Relaxed crystal structures

Cu4In (Imma), relaxed in r2SCAN:
{"group": "Imma", "cell": {"a": 4.064, "b": 5.287, "c": 12.509}, "sites": [["Cu", "4a", 0, 0, 0], ["Cu", "4e", 0, 0.25, 0.3848], ["Cu", "8h", 0, 0.0193, 0.1967], ["In", "4e", 0, 0.25, 0.6069]]}

Cu4In (I4/m), relaxed in r2SCAN:
{"group": "I4/m", "cell": {"a": 5.99, "c": 3.722}, "sites": [["Cu", "8h", 0.1892, 0.405, 0], ["In", "2a", 0, 0, 0]]}

Cu4Ga (I4/m), relaxed in r2SCAN:
{"group": "I4/m", "cell": {"a": 5.729, "c": 3.659}, "sites": [["Cu", "8h", 0.1972, 0.3984, 0], ["Ga", "2a", 0, 0, 0]]}

LaCu4 (I-4m2), relaxed in r2SCAN:
{"group": "I-4m2", "cell": {"a": 8.851, "c": 19.038}, "sites": [["La", "2a", 0, 0, 0], ["La", "4e", 0, 0, 0.2061], ["La", "4f", 0, 0.5, 0.0508], ["La", "8i", 0.2449, 0, 0.3742], ["Cu", "8g", 0.2461, 0.2461, 0], ["Cu", "8h", 0.2444, 0.7444, 0.25], ["Cu", "8i", 0.156, 0, 0.5411], ["Cu", "8i", 0.2577, 0, 0.6692], ["Cu", "8i", 0.2813, 0, 0.0814], ["Cu", "8i", 0.3433, 0, 0.2103], ["Cu", "8i", 0.3573, 0, 0.794], ["Cu", "16j", 0.1633, 0.2367, 0.1214]]}

LaCu4 (I-4m2), relaxed in PBEsol:
{"group": "I-4m2", "cell": {"a": 8.761, "c": 18.887}, "sites": [["La", "2a", 0, 0, 0], ["La", "4e", 0, 0, 0.207], ["La", "4f", 0, 0.5, 0.0511], ["La", "8i", 0.2441, 0, 0.374], ["Cu", "8g", 0.2458, 0.2458, 0], ["Cu", "8h", 0.2451, 0.7451, 0.25], ["Cu", "8i", 0.1561, 0, 0.5415], ["Cu", "8i", 0.2565, 0, 0.6687], ["Cu", "8i", 0.2846, 0, 0.0798], ["Cu", "8i", 0.3434, 0, 0.2093], ["Cu", "8i", 0.3569, 0, 0.794], ["Cu", "16j", 0.1624, 0.2347, 0.1214]]}

Cu4Be (I4/mmm), relaxed in r2SCAN:
{"group": "I4/mmm", "cell": {"a": 2.576, "c": 16.104}, "sites": [["Cu", "4e", 0, 0, 0.1961], ["Cu", "4e", 0, 0, 0.4127], ["Be", "2a", 0, 0, 0]]}

TiCu4 (Pnma), relaxed in r2SCAN:
{"group": "Pnma", "cell": {"a": 4.481, "b": 4.296, "c": 12.812}, "sites": [["Ti", "4c", 0.1516, 0.25, 0.0969], ["Cu", "4c", 0.1516, 0.25, 0.2996], ["Cu", "4c", 0.1591, 0.25, 0.503], ["Cu", "4c", 0.1748, 0.25, 0.7021], ["Cu", "4c", 0.1812, 0.25, 0.8951]]}

TiCu4 (I4/m), relaxed in r2SCAN:
{"group": "I4/m", "cell": {"a": 5.791, "c": 3.671}, "sites": [["Ti", "2a", 0, 0, 0], ["Cu", "8h", 0.1983, 0.4017, 0]]}
